Relaxed structures: amorphous SiO2/HfO2 with an oxide layer of 75% Y and 25% Ca

Each slab has the added oxide between SiO2 below and HfO2 above. Learned potentials melted, quenched and relaxed it. DFT then relaxed only its middle, for up to 12 steps.

A slab (Ca2Hf24O107Si24Y6), relaxed in r2SCAN:
163
Lattice="10.5 0 0 0 10.5 0 0 0 29" pbc="T T F"
O 0.8 4.905 5.299
O 2.121 7.28 5.283
O 0.813 2.128 5.644
O 3.674 9.359 5.588
O 4.831 1.484 5.692
O 10.127 7.461 5.654
O 3.021 3.514 5.759
Si 0.868 6.426 5.866
O 6.137 9.443 5.923
Si 1.425 3.586 6.047
O 0.05 10.174 6.057
Si 4.831 10.38 6.166
Si 3.241 7.932 6.254
Si 4.372 2.923 6.448
O 5.405 4.219 6.432
O 4.287 6.705 6.439
Si 9.913 8.779 6.607
O 6.742 6.724 6.675
Si 0.687 0.964 6.794
O 8.355 8.876 6.837
Si 6.857 8.357 6.919
Si 5.452 5.758 7.046
O 2.126 0.716 7.536
O 1.055 6.288 7.485
O 1.073 3.748 7.622
O 2.691 8.242 7.772
O 4.603 10.493 7.759
O 10.264 1.556 8.018
O 4.023 2.496 7.991
O 0.096 8.623 8.069
Si 3.498 0.993 8.389
Si 1.317 7.613 8.375
O 6.269 8.581 8.405
O 5.309 5.519 8.652
Si 0.381 2.865 8.777
O 9.656 3.555 9.572
O 1.491 2.573 9.869
O 1.217 7.256 9.926
Si 6.806 8.769 9.924
O 3.361 0.843 9.978
Si 4.858 5.343 10.18
O 7.563 10.184 10.222
O 3.415 6.008 10.343
O 7.784 7.488 10.304
O 4.859 3.804 10.687
Si 2.212 1.57 10.914
O 5.52 8.774 10.894
Si 9.066 3.482 11.06
O 8.058 4.777 11.106
Si 2.322 6.967 11.057
O 5.857 6.056 11.257
O 8.22 2.056 11.393
Si 7.469 6.279 11.359
O 2.947 8.434 11.397
Si 8.044 0.397 11.616
O 1.309 0.629 11.752
O 2.896 2.676 11.953
Si 4.384 8.815 12.021
Si 4.321 3.417 12.173
O 9.198 10.104 12.347
O 9.976 3.565 12.38
O 1.75 6.31 12.388
O 4.238 10.356 12.597
O 6.847 0.323 12.763
O 5.331 2.328 12.86
O 7.762 6.756 12.87
O 4.16 4.618 13.215
O 4.602 7.812 13.25
Si 5.397 0.759 13.289
Ca 1.482 4.207 13.315
Y 9.169 8.416 13.689
Ca 1.822 0.26 13.816
Y 8.229 3.008 13.835
Y 5.737 6.132 14.08
Y 2.459 7.213 14.335
O 0.682 8.682 14.317
O 2.55 2.672 14.755
O 6.455 4.035 14.798
O 5.165 0.75 14.887
O 9.102 4.543 15.097
O 1.01 5.699 15.069
O 3.012 9.213 15.223
O 8.255 1.793 15.489
O 8.022 8.87 15.452
Y 4.561 2.971 15.631
O 4.128 6.27 15.564
O 0.843 0.794 15.843
O 7.118 6.437 15.91
Si 10.224 5.345 16.073
O 9.674 7.051 16.093
Hf 4.364 9.976 16.412
Hf 1.632 2.449 16.518
Si 8.131 7.608 16.474
Y 0.812 9.229 16.47
Hf 7.456 4.445 16.554
O 0.478 4.043 16.899
O 3.45 1.23 17.03
O 3.33 3.903 17.149
O 5.233 8.281 17.097
Hf 7.974 0.981 17.233
O 6.525 2.731 17.403
O 6.188 0.015 17.545
O 9.062 5.19 17.509
O 9.532 10.138 17.495
Hf 4.476 6.412 17.551
O 5.943 5.082 17.733
O 2.751 9.447 17.851
O 7.931 7.979 18.079
O 2.605 6.29 18.274
O 8.985 2.212 18.396
O 0.538 7.919 18.487
O 1.559 2.372 18.654
Hf 2.862 0.858 19.03
Hf 2.633 4.154 19.027
Hf 6.045 9.055 18.994
Hf 9.622 3.912 19.051
Hf 5.846 3.584 19.195
Hf 9.593 9.101 19.152
O 4.493 7.649 19.308
Hf 2.456 8.074 19.299
O 4.141 2.443 19.367
O 7.776 4.464 19.666
O 0.828 4.844 19.698
O 4.412 4.964 19.668
O 7.79 10.041 19.683
O 1.023 10.166 19.701
O 4.44 10.233 19.697
O 2.612 3.621 21.284
O 6.109 3.623 21.286
O 9.611 3.617 21.288
O 2.611 8.869 21.3
O 6.109 8.87 21.3
O 9.61 8.867 21.299
O 2.611 0.895 21.488
O 6.114 0.895 21.49
O 9.611 0.89 21.493
O 2.61 6.147 21.485
O 6.116 6.147 21.49
O 9.613 6.145 21.486
Hf 0.862 5.033 21.77
Hf 4.362 5.035 21.77
Hf 7.864 5.033 21.774
Hf 0.863 10.281 21.784
Hf 4.362 10.283 21.784
Hf 7.86 10.281 21.786
Hf 2.613 2.372 22.87
Hf 6.112 2.371 22.871
Hf 9.612 2.367 22.872
Hf 2.612 7.614 22.88
Hf 6.114 7.616 22.881
Hf 9.613 7.613 22.88
O 0.864 3.662 23.241
O 4.358 3.663 23.241
O 7.858 3.66 23.243
O 0.862 1.223 23.302
O 4.362 1.224 23.3
O 7.862 1.222 23.305
O 0.861 6.467 23.301
O 4.362 6.468 23.299
O 7.867 6.467 23.304
O 0.862 8.909 23.256
O 4.361 8.909 23.256
O 7.857 8.907 23.257

A slab (Ca2Hf24O107Si24Y6), relaxed in r2SCAN:
163
Lattice="10.5 0 0 0 10.5 0 0 0 29" pbc="T T F"
O 8.537 1.519 5.441
O 7.318 6.586 5.543
O 7.627 9.33 5.477
O 8.149 4.062 5.716
O 9.685 7.836 5.673
O 0.241 3.421 5.784
O 1.026 5.926 5.947
Si 9.214 2.897 6.1
O 5.529 4.662 6.088
Si 8.112 7.9 6.107
Si 7.677 0.293 6.171
O 2.837 4.144 6.335
Si 7.079 5.138 6.277
Si 0.442 7.311 6.526
O 6.146 0.677 6.605
Si 1.261 4.443 6.585
O 1.574 8.473 6.791
Si 4.309 4.074 7.013
O 4.557 2.524 7.326
O 8.451 0.153 7.589
O 9.367 2.627 7.698
O 7.882 7.853 7.728
Si 5.653 1.527 7.924
O 7.405 5.312 7.869
O 10.353 6.924 7.976
O 3.285 7.091 8.089
O 0.984 4.418 8.204
Si 2.449 8.462 8.175
O 4.376 4.827 8.448
Si 8.473 1.536 8.458
O 7.002 2.208 8.527
O 3.362 9.729 8.523
Si 7.291 6.694 8.717
O 5.745 7.101 8.865
Si 4.351 6.326 9.024
O 5.016 0.887 9.273
Si 0.337 7.25 9.464
O 1.479 8.369 9.453
Si 0.706 4.263 9.786
Si 3.957 10.36 9.888
O 8.941 1.441 10.013
O 9.685 3.887 10.173
O 0.897 5.895 10.182
O 7.692 6.618 10.287
O 9.789 7.833 10.474
O 3.907 6.351 10.551
O 1.756 3.536 10.723
O 2.693 0.471 10.753
O 4.731 9.353 10.911
Si 8.924 2.725 11.077
O 7.352 3.14 11.357
Si 8.713 7.105 11.461
O 0.309 9.785 11.821
Si 4.408 5.944 12.041
Si 1.837 10.256 12.008
O 5.744 5.056 12.078
O 9.34 5.918 12.303
O 2.598 8.793 12.26
Y 2.826 2.791 12.448
Y 1.078 6.145 12.434
Si 4.229 8.838 12.384
O 9.589 2.513 12.504
Si 6.289 3.563 12.495
O 8.524 8.412 12.497
O 4.984 2.6 12.669
O 3.116 5.251 12.667
O 4.806 7.371 12.749
Si 9.976 9.056 13.038
O 1.989 0.843 13.17
O 4.563 9.88 13.539
O 0.369 7.82 13.679
O 6.884 3.627 14.029
O 0.71 4.798 14.062
O 9.796 10.15 14.177
Y 9.219 3.28 14.526
O 3.138 3.471 14.611
O 5.952 0.457 15.249
Y 5.137 2.57 15.187
Si 1.69 3.97 15.168
Si 4.509 10.176 15.17
Ca 1.114 0.529 15.416
O 0.745 2.683 15.353
Y 7.979 10.171 15.352
O 3.553 0.941 15.619
Y 10.387 6.566 15.563
O 8.676 1.614 15.846
Ca 6.85 6.424 15.761
O 8.827 5.127 15.863
O 8.545 8.081 15.865
O 4.147 8.781 15.882
O 1.848 5.181 16.221
O 4.821 3.097 17.355
O 5.066 6.232 17.369
O 10.032 10.213 17.541
O 2.194 10.271 17.53
O 7.483 3.287 17.627
O 7.552 10.168 17.573
O 2.347 3.16 17.722
O 10.202 6.813 17.696
O 10.014 3.226 17.792
Hf 3.338 5.024 17.835
O 7.618 6.643 17.795
O 2.52 6.902 17.803
Hf 8.704 1.562 17.914
Hf 3.47 8.665 17.903
O 4.781 10.338 17.859
Hf 3.431 1.456 18.001
Hf 8.714 8.436 18.001
Hf 8.719 4.876 18.064
Hf 6.043 3.228 19.129
Hf 0.904 3.226 19.225
Hf 6.061 6.612 19.157
Hf 6.195 10.204 19.215
Hf 0.794 10.256 19.171
O 7.2 1.481 19.347
Hf 0.993 6.826 19.264
O 1.979 5.016 19.37
O 7.218 8.445 19.404
O 1.974 1.425 19.456
O 7.209 4.908 19.51
O 4.701 8.331 19.515
O 1.999 8.627 19.459
O 9.934 1.427 19.625
O 4.652 1.631 19.635
O 4.639 4.912 19.562
O 9.961 8.498 19.643
O 9.979 5.018 19.665
O 0.575 3.216 21.312
O 5.822 3.221 21.291
O 0.574 6.721 21.315
O 5.821 6.725 21.294
O 0.575 10.223 21.314
O 5.82 10.232 21.29
O 3.293 3.223 21.495
O 8.548 3.218 21.5
O 3.291 6.725 21.492
O 8.548 6.722 21.502
O 3.291 10.224 21.493
O 8.547 10.221 21.497
Hf 4.41 1.474 21.774
Hf 9.665 1.47 21.794
Hf 4.409 4.974 21.775
Hf 9.662 4.97 21.797
Hf 4.408 8.476 21.773
Hf 9.664 8.472 21.797
Hf 1.83 3.22 22.894
Hf 7.07 3.219 22.88
Hf 1.83 6.722 22.895
Hf 7.071 6.723 22.881
Hf 1.83 10.222 22.895
Hf 7.071 10.223 22.879
O 5.777 4.976 23.248
O 5.778 8.481 23.244
O 0.534 1.474 23.271
O 2.979 1.471 23.312
O 5.778 1.479 23.251
O 8.22 1.469 23.313
O 0.533 4.971 23.271
O 2.977 4.974 23.309
O 8.217 4.969 23.312
O 0.534 8.473 23.271
O 2.978 8.472 23.311
O 8.218 8.473 23.314

A slab (Ca2Hf24O107Si24Y6), relaxed in r2SCAN:
163
Lattice="10.5 0 0 0 10.5 0 0 0 29" pbc="T T F"
O 0.289 7.352 5.31
O 8.168 8.371 5.308
O 5.524 9.154 5.439
O 7.539 0.433 5.468
O 8.546 5.795 5.517
O 2.95 8.216 5.514
O 7.878 3.098 5.843
Si 9.219 7.242 5.843
Si 7.068 9.426 5.91
O 3.415 0.221 6.17
O 9.895 1.526 6.237
O 10.325 4.081 6.215
Si 1.636 7.568 6.236
Si 4.06 9.236 6.169
Si 8.265 1.59 6.345
Si 8.732 4.411 6.336
O 1.94 2.366 6.363
Si 0.412 2.685 6.779
O 2.099 6.208 7.009
Si 2.875 1.327 7.214
O 1.203 8.597 7.426
O 9.375 7.399 7.46
O 7.112 9.356 7.542
O 4.313 8.902 7.72
O 7.849 1.303 7.924
O 4.19 2.051 7.86
O 8.316 4.594 7.88
Si 10.303 8.498 8.223
O 9.588 9.929 8.174
O 1.874 0.763 8.404
O 0.317 2.795 8.408
O 5.764 4.244 8.409
O 3.12 4.274 8.434
Si 2.657 5.803 8.483
Si 8.041 10.284 8.509
Si 4.426 3.384 8.762
O 3.954 6.67 8.939
Si 7.263 4.313 9.076
Si 4.563 8.156 9.148
Si 0.988 1.738 9.461
O 1.616 6.15 9.671
O 10.172 7.803 9.695
O 6.049 8.132 9.82
O 7.715 2.945 9.945
O 7.524 10.222 10.041
O 7.197 5.521 10.081
O 10.108 1.421 10.313
O 4.496 3.052 10.328
O 3.823 9.036 10.272
O 2.097 2.161 10.567
Si 0.875 7.228 10.641
Si 9.053 2.563 10.92
Si 6.924 8.939 10.94
O 1.498 8.654 11.032
O 9.822 3.934 11.252
Ca 6.186 1.63 11.424
Y 8.68 6.063 11.4
Si 3.291 2.824 11.468
Si 2.965 8.958 11.636
O 8.028 8.085 11.667
O 0.345 6.446 11.938
O 6.097 9.784 12.123
O 8.287 1.959 12.217
O 2.606 4.068 12.238
O 3.087 10.44 12.284
O 4.33 2.219 12.55
O 3.216 7.822 12.748
Y 0.593 4.357 13.075
O 5.814 4.858 13.495
O 8.548 5.217 13.466
O 0.344 2.227 13.798
Si 6.231 9.661 13.81
Si 3.199 0.043 13.907
Y 3.963 3.827 14.218
Si 7.194 4.716 14.247
O 6.641 8.171 14.247
O 7.275 0.224 14.379
Y 8.823 1.734 14.381
O 4.7 10.016 14.399
O 2.041 9.567 14.465
O 2.996 1.497 14.618
Hf 2.269 7.52 14.561
O 3.535 6.022 14.703
Ca 8.802 7.283 14.946
O 1.703 3.99 15.044
O 0.56 6.428 14.955
O 7.357 3.305 15.058
Y 5.307 6.986 15.483
Hf 1.342 1.977 15.582
O 7.216 5.717 15.586
O 10.44 0.398 15.745
O 9.696 3.47 15.877
O 3.313 8.181 16.21
O 4.462 3.658 16.299
Hf 0.583 4.919 16.512
O 8.676 8.947 16.539
Hf 8.077 4.245 16.911
Si 9.956 9.925 16.953
O 9.263 6.04 17.104
O 5.779 8.589 17.099
O 2.377 0.711 17.205
Hf 3.934 9.805 17.234
O 5.535 0.642 17.416
O 1.593 3.217 17.428
O 2.071 5.896 17.406
O 5.298 6.003 17.477
O 8.963 0.573 17.676
Hf 3.717 4.744 17.72
Hf 7.194 9.934 17.713
O 0.345 8.959 17.906
O 7.066 3.034 18.174
O 9.521 3.778 18.353
Hf 2.163 1.888 18.872
Hf 8.931 7.063 18.889
Hf 5.507 7.335 18.934
Y 1.959 7.522 18.867
O 3.89 8.701 18.853
Hf 5.475 1.996 18.953
O 3.854 3.256 19.042
Hf 8.973 2.077 19.059
O 7.426 8.544 19.072
O 0.31 1.227 19.438
O 7.326 6.016 19.377
O 3.81 0.778 19.451
O 7.191 0.813 19.464
O 3.828 6.132 19.483
O 0.181 6.348 19.487
O 2.026 2.065 21.1
O 5.523 2.062 21.099
O 9.026 2.06 21.099
O 2.019 7.313 21.094
O 5.525 7.311 21.096
O 9.028 7.31 21.096
O 2.024 4.787 21.29
O 5.526 4.785 21.29
O 9.025 4.782 21.286
O 2.026 10.039 21.291
O 5.525 10.035 21.288
O 9.025 10.034 21.287
Hf 0.276 0.655 21.581
Hf 3.776 0.655 21.582
Hf 7.276 0.652 21.581
Hf 0.274 5.904 21.578
Hf 3.775 5.902 21.578
Hf 7.277 5.902 21.579
Hf 2.024 3.319 22.683
Hf 5.525 3.317 22.681
Hf 9.025 3.318 22.681
Hf 2.023 8.567 22.679
Hf 5.524 8.568 22.678
Hf 9.025 8.567 22.679
O 3.771 7.277 23.046
O 7.277 7.276 23.049
O 0.275 2.027 23.054
O 3.776 2.028 23.055
O 7.274 2.026 23.05
O 0.273 4.469 23.108
O 3.774 4.469 23.108
O 7.276 4.468 23.109
O 0.274 7.276 23.052
O 0.274 9.718 23.108
O 3.775 9.717 23.108
O 7.274 9.717 23.107

A slab (Ca2Hf24O107Si24Y6), relaxed in r2SCAN:
163
Lattice="10.5 0 0 0 10.5 0 0 0 29" pbc="T T F"
O 8.62 4.161 5.157
O 5.714 4.137 5.35
O 0.747 5.16 5.315
O 2.702 7.331 5.443
O 5.277 7.773 5.629
O 3.892 2.138 5.777
Si 7.195 4.681 5.828
O 7.341 6.293 5.767
Si 10.064 4.243 5.977
Si 2.022 5.938 6.032
O 3.81 9.864 5.955
O 3.202 4.806 6.066
Si 4.367 3.67 6.2
Si 3.845 8.242 6.197
O 0.061 2.708 6.326
O 7.486 8.92 6.415
Si 6.628 7.547 6.483
O 9.301 0.423 6.596
Si 3.911 0.792 6.735
Si 8.727 9.537 7.247
O 9.757 8.275 7.329
O 7.202 4.192 7.366
O 9.688 4.899 7.428
O 1.394 6.51 7.415
Si 9.943 1.676 7.45
O 2.667 0.768 7.746
O 5.21 1.019 7.731
O 4.679 3.568 7.79
O 3.847 7.892 7.801
O 6.277 7.185 8.05
Si 0.535 7.675 8.135
Si 8.517 4.153 8.285
O 8.979 2.593 8.402
O 1.433 8.998 8.379
O 0.371 0.977 8.582
Si 5.148 2.332 8.718
O 8.257 10.079 8.697
Si 1.675 0.043 8.783
Si 4.896 7.31 8.908
O 6.556 2.636 9.489
O 8.3 5.011 9.564
O 0.175 7.171 9.7
O 4.255 6.165 9.83
O 4.944 8.742 9.774
O 4.115 2.081 9.953
O 2.478 10.319 10.201
Si 8.531 9.979 10.328
Si 3.796 9.392 10.706
O 10.066 9.958 10.678
O 7.916 0.888 10.98
Si 7.111 2.263 10.976
O 7.754 8.686 10.958
Si 8.293 5.071 11.146
O 1.855 5.762 11.107
Si 3.361 6.452 11.179
Si 0.426 6.613 11.225
O 3.081 8.069 11.354
Si 4.349 1.661 11.514
O 7.119 6.097 11.479
O 8.054 3.485 11.623
O 9.777 5.514 11.61
O 4.395 0.019 11.706
O 5.826 2.192 11.955
Si 7.14 7.665 12.073
Ca 0.845 10.276 12.318
O 3.252 2.238 12.503
O 3.969 5.834 12.497
O 5.668 8.041 12.505
O 0.604 7.538 12.571
Y 2.494 4.291 13.309
O 8.118 7.424 13.344
Ca 9.335 2.468 13.608
O 0.942 1.385 13.915
O 2.267 9.008 13.924
Y 4.204 7.711 14.033
O 0.571 3.993 14.12
Si 0.82 8.214 14.149
O 10.199 9.354 14.238
O 7.61 0.74 14.288
Y 3.05 0.837 14.51
O 4.979 9.988 14.638
Si 6.217 0.489 15.042
O 3.03 3.07 15.043
O 3.268 5.737 14.966
Hf 7.667 6.581 15.044
O 6.903 4.67 15.204
O 0.871 7.237 15.449
O 5.85 7.33 15.514
O 5.458 1.844 15.595
Hf 1.006 2.859 15.701
O 9.579 2.335 15.839
Y 4.871 4.154 15.803
O 9.275 5.639 15.862
Y 9.116 10.329 15.898
O 8.384 8.143 16.183
O 1.991 1.041 16.408
O 6.726 10.292 16.503
O 3.53 8.017 16.572
Hf 2.425 6.413 16.725
Y 8.21 3.904 16.951
Hf 5.374 8.699 16.976
O 1.106 4.356 17.182
Hf 9.729 7.1 17.188
O 10.382 9.338 17.417
O 3.915 5.245 17.55
O 5.989 3.523 17.702
O 4.456 10.403 17.681
Hf 5.867 1.438 17.817
O 7.975 1.719 17.771
O 8.055 5.916 17.967
Hf 2.687 0.788 18.241
O 1.114 7.123 18.197
O 3.998 2.28 18.586
O 6.147 8.055 18.639
O 1.17 1.973 18.833
Hf 0.853 3.782 19.117
Hf 4.464 4.195 19.134
Hf 0.42 8.901 19.236
O 9.344 3.596 19.303
O 9.291 7.607 19.317
Hf 7.397 6.871 19.512
O 2.164 9.93 19.615
O 6.419 1.101 19.688
Hf 8.371 1.697 19.676
O 9.512 0.014 19.841
O 2.558 4.659 19.809
O 6.056 5.245 19.858
O 0.766 3.481 21.436
O 4.264 3.486 21.433
O 7.772 3.481 21.436
O 0.769 8.73 21.444
O 4.268 8.734 21.441
O 7.777 8.729 21.444
O 0.764 0.758 21.639
O 4.266 0.76 21.633
O 7.769 0.756 21.637
O 0.767 6.008 21.637
O 4.269 6.012 21.629
O 7.769 6.009 21.633
Hf 2.518 4.898 21.917
Hf 6.018 4.899 21.916
Hf 9.518 4.896 21.921
Hf 2.515 10.146 21.926
Hf 6.016 10.147 21.925
Hf 9.518 10.144 21.93
Hf 0.765 2.235 23.024
Hf 4.265 2.236 23.018
Hf 7.767 2.233 23.022
Hf 0.768 7.481 23.028
Hf 4.27 7.482 23.023
Hf 7.771 7.48 23.027
O 2.516 1.09 23.448
O 6.014 1.089 23.446
O 2.515 3.53 23.392
O 6.014 3.529 23.388
O 9.516 3.529 23.397
O 2.522 6.335 23.445
O 6.018 6.336 23.444
O 9.517 6.334 23.449
O 2.517 8.778 23.4
O 6.019 8.778 23.397
O 9.521 8.776 23.406
O 9.515 1.087 23.452

A slab (Ca2Hf24O107Si24Y6), relaxed in r2SCAN:
163
Lattice="10.5 0 0 0 10.5 0 0 0 29" pbc="T T F"
O 6.755 5.609 5.362
O 3.919 6.022 5.353
O 9.316 6.219 5.37
O 10.026 8.776 5.369
O 8.464 3.611 5.537
O 1.366 6.71 5.535
O 8.96 0.891 5.751
Si 8.218 5.173 5.936
Si 10.4 7.28 5.937
O 2.693 2.35 6.049
Si 5.292 5.45 6.036
O 5.055 3.831 6.104
O 0.951 0.298 6.217
Si 9.948 10.167 6.219
Si 2.692 6.386 6.387
Si 8.991 2.382 6.456
O 4.995 1.237 6.744
Si 4.161 2.634 6.721
O 0.071 2.704 6.728
Si 1.38 1.749 6.815
O 3.12 7.67 7.281
O 5.401 6.365 7.403
O 5.299 9.043 7.355
O 2.547 5.173 7.48
O 8.339 5.241 7.555
O 10.437 7.407 7.568
O 9.418 9.768 7.717
O 8.08 2.36 7.81
Si 5.199 0.071 7.87
Si 4.609 7.704 7.938
O 3.86 3.095 8.243
O 1.715 1.569 8.378
O 6.625 0.3 8.578
Si 9.597 8.398 8.567
O 3.906 0.121 8.848
Si 3.162 4.442 8.808
O 8.208 7.57 8.836
Si 8.342 5.941 8.996
Si 7.511 1.546 9.064
Si 2.522 0.605 9.453
O 4.925 7.565 9.515
O 6.927 5.507 9.644
O 1.737 9.707 9.725
O 4.248 5.163 9.818
O 9.691 5.629 9.791
O 6.562 2.556 9.89
O 1.895 4.158 9.872
O 8.727 1.074 10.037
Si 5.527 6.165 10.134
O 9.963 8.849 10.079
O 2.995 1.374 10.806
Si 0.897 8.896 10.876
O 0.163 2.498 11.221
Si 10.088 6.238 11.247
O 0.877 7.23 11.181
Si 1.203 3.763 11.311
Si 9.286 1.624 11.453
Si 6.434 2.645 11.506
O 5.874 6.478 11.683
Si 3.996 0.788 12.005
O 5.581 1.328 11.995
O 8.059 2.639 12.016
O 5.763 3.948 12.045
O 0.106 4.881 11.995
O 8.701 6.655 11.998
O 4.073 9.695 11.984
O 1.358 9.488 12.276
O 2.234 3.631 12.508
O 9.592 0.564 12.58
Si 7.139 6.965 12.621
Y 4.031 4.78 12.971
O 6.88 8.464 13.005
O 3.552 6.8 13.277
Hf 3.036 8.646 13.338
O 3.331 1.3 13.387
Y 8.928 4.25 13.806
Ca 8.057 9.983 13.849
Ca 0.989 1.427 13.866
O 7.197 5.987 13.946
O 1.417 8.366 14.637
O 7.309 3.282 14.834
O 4.62 3.67 14.786
O 9.769 2.488 14.9
O 3.816 9.561 14.975
O 8.719 8.234 15.16
Y 4.394 1.301 15.303
O 9.855 5.468 15.334
Si 5.986 3.84 15.623
Hf 0.01 7.512 15.662
O 7.129 0.334 15.782
Hf 7.31 6.917 15.849
O 2.129 1.151 15.942
Hf 8.3 1.987 16.336
O 6.278 5.223 16.403
Hf 2.394 9.565 16.496
O 5.928 2.646 16.739
O 6.108 8.016 16.962
O 0.992 6.403 17.062
O 0.532 8.856 17.063
O 4.604 0.233 17.242
O 9.955 0.941 17.183
O 8.636 6.568 17.305
Hf 10.066 4.986 17.442
O 8.532 3.644 17.548
Hf 6.501 9.96 17.605
Hf 1.227 1.795 17.807
O 1.246 3.849 17.826
O 2.999 8.153 17.764
O 2.166 0.035 18.325
O 7.626 1.121 18.267
O 4.342 4.666 18.268
Y 6.396 3.743 18.634
Y 4.569 6.967 18.587
Hf 1.205 7.571 18.707
O 8.012 9.148 18.72
Hf 9.315 0.249 19.035
Hf 3.98 0.606 19.139
O 2.761 2.245 19.151
Hf 2.789 4.238 19.265
O 10.262 5.997 19.313
O 2.541 6.202 19.441
Y 8.146 7.119 19.374
O 5.282 9.385 19.41
O 0.06 1.855 19.508
O 6.307 5.854 19.517
O 5.347 2.089 19.586
O 0.083 9.11 19.59
O 4.056 0.46 21.175
O 9.306 0.465 21.172
O 4.06 3.961 21.175
O 9.309 3.966 21.174
O 4.062 7.466 21.178
O 9.313 7.458 21.175
O 1.331 0.459 21.368
O 6.581 0.461 21.372
O 1.335 3.961 21.37
O 6.585 3.962 21.369
O 1.34 7.46 21.369
O 6.587 7.459 21.371
Hf 0.217 2.211 21.656
Hf 5.467 2.211 21.659
Hf 0.219 5.711 21.659
Hf 5.471 5.71 21.659
Hf 0.22 9.208 21.655
Hf 5.468 9.209 21.66
Hf 2.802 0.459 22.757
Hf 8.052 0.461 22.757
Hf 2.802 3.958 22.759
Hf 8.054 3.961 22.758
Hf 2.806 7.459 22.76
Hf 8.056 7.459 22.759
O 4.094 2.21 23.127
O 9.344 2.213 23.125
O 4.097 5.708 23.128
O 9.348 5.71 23.131
O 4.097 9.211 23.133
O 9.346 9.212 23.123
O 1.653 2.208 23.185
O 6.904 2.212 23.186
O 1.656 5.71 23.189
O 6.907 5.71 23.188
O 1.655 9.208 23.184
O 6.906 9.209 23.185

A slab (Ca2Hf24O107Si24Y6), relaxed in r2SCAN:
163
Lattice="10.5 0 0 0 10.5 0 0 0 29" pbc="T T F"
O 9.346 1.275 5.348
O 10.116 6.56 5.334
O 10.09 9.16 5.264
O 9.196 4.045 5.48
O 2.081 8.043 5.574
Si 0.441 7.893 5.846
O 7.469 5.895 6.014
Si 9.2 10.285 6.04
Si 9.087 5.543 6.125
O 7.614 9.796 6.136
O 4.703 9.292 6.164
O 5.853 1.203 6.33
Si 9.341 2.633 6.269
O 4.55 5.86 6.321
Si 3.198 8.731 6.646
Si 6.062 10.117 6.676
O 5.995 3.833 6.791
Si 6.083 5.442 6.787
O 8.076 2.392 7.249
O 0.166 2.857 7.171
O 2.293 9.936 7.24
Si 6.465 2.39 7.274
O 10.027 10.475 7.445
Si 3.392 6.002 7.522
O 0.282 7.858 7.487
O 1.754 5.787 7.589
O 9.614 5.577 7.702
O 3.493 7.612 7.799
Si 1.002 10.329 8.14
O 6.267 6.156 8.23
Si 0.398 6.431 8.297
O 6.15 9.936 8.292
O 3.85 4.76 8.492
O 1.461 1.271 8.721
Si 0.568 2.601 8.713
O 6.029 2.026 8.791
O 1.444 3.816 9.294
O 1.221 9.349 9.441
Si 6.014 0.544 9.487
O 9.662 2.677 9.564
O 7.264 4.285 9.708
Si 6.556 5.786 9.742
Si 2.969 4.119 9.756
O 0.462 6.621 9.892
O 4.562 0.331 10.121
O 3.425 2.671 10.353
Si 8.606 3.612 10.366
O 7.679 6.757 10.374
O 7.065 0.452 10.695
O 5.276 6.058 10.657
Si 2.15 9.1 10.749
O 3.319 7.956 10.752
O 2.943 5.278 10.862
Si 3.641 1.223 11.082
O 9.317 4.852 11.137
O 2.448 0.109 11.338
Si 3.899 6.504 11.407
Si 0.432 6.834 11.527
O 8.061 2.698 11.6
Si 8.353 6.093 11.682
O 1.069 8.384 11.797
Si 7.916 1.04 11.959
O 9.191 0.098 12.078
O 9.434 7.195 12.119
O 4.324 1.595 12.476
O 1.083 5.823 12.548
O 7.356 5.497 12.779
O 4 6.582 12.986
O 7.235 1.452 13.371
Hf 10.465 9.672 13.44
Hf 7.201 3.572 13.694
Si 4.122 2.498 13.823
O 5.055 3.826 13.813
O 2.54 2.753 14.02
Y 0.671 3.984 13.964
O 9.062 3.613 14.194
O 1.794 9.623 14.249
Ca 1.928 7.299 14.3
O 10.402 0.879 14.364
O 9.714 8.373 14.626
Y 5.085 6.048 14.892
O 4.507 1.524 15.111
O 0.549 5.589 15.251
Y 1.839 1.031 15.44
O 7.133 5.217 15.412
Y 9.115 6.413 15.397
O 3.709 7.373 15.518
Y 8.803 1.502 15.603
O 6.801 2.697 15.576
O 7.001 0.27 15.901
O 0.316 2.735 16.006
Si 5.758 1.261 16.189
O 4.952 0.051 17.175
Hf 7.101 4.062 17.164
O 5.145 4.895 17.185
O 5.671 7.514 17.17
Y 3.643 8.609 17.195
O 2.559 2.129 17.291
O 9.002 5.06 17.32
O 1.618 7.549 17.349
O 9.071 7.671 17.297
O 1.767 10.177 17.325
O 9.339 10.455 17.32
Ca 7.236 9.076 17.45
O 5.629 2.345 17.6
O 8.516 2.568 17.74
Hf 0.136 3.776 17.675
O 1.972 4.715 17.652
Hf 0.179 8.856 17.839
Hf 3.706 3.628 17.993
Hf 2.024 0.987 18.927
Hf 5.493 6.425 18.867
Hf 9.089 1.047 18.969
O 0.332 2.224 18.961
Hf 1.897 6.327 18.972
Hf 8.888 6.406 19.004
O 3.677 7.373 19.003
Hf 5.207 0.884 19.06
O 7.085 4.886 19.148
O 7.176 0.156 19.296
O 7.208 7.479 19.293
O 0.093 4.988 19.441
O 0.118 7.526 19.377
O 3.647 10.151 19.431
O 3.726 2.234 19.471
O 3.732 4.942 19.498
O 0.214 10.213 19.467
O 1.921 0.868 21.109
O 5.432 0.862 21.113
O 8.932 0.867 21.111
O 1.916 6.115 21.106
O 5.432 6.112 21.108
O 8.92 6.118 21.109
O 1.921 3.592 21.299
O 5.424 3.586 21.297
O 8.922 3.591 21.301
O 1.927 8.842 21.295
O 5.429 8.839 21.301
O 8.928 8.84 21.306
Hf 0.17 4.71 21.59
Hf 3.673 4.705 21.587
Hf 7.173 4.709 21.592
Hf 0.177 9.962 21.593
Hf 3.678 9.958 21.592
Hf 7.18 9.958 21.595
Hf 1.922 2.125 22.691
Hf 5.425 2.124 22.692
Hf 8.924 2.124 22.692
Hf 1.924 7.375 22.686
Hf 5.426 7.372 22.689
Hf 8.926 7.372 22.693
O 0.177 0.834 23.066
O 3.675 0.833 23.06
O 7.181 0.834 23.064
O 0.172 3.276 23.119
O 3.673 3.274 23.117
O 7.17 3.275 23.121
O 0.171 6.084 23.061
O 3.674 6.082 23.051
O 7.175 6.082 23.065
O 0.18 8.525 23.119
O 3.675 8.522 23.117
O 7.175 8.524 23.123
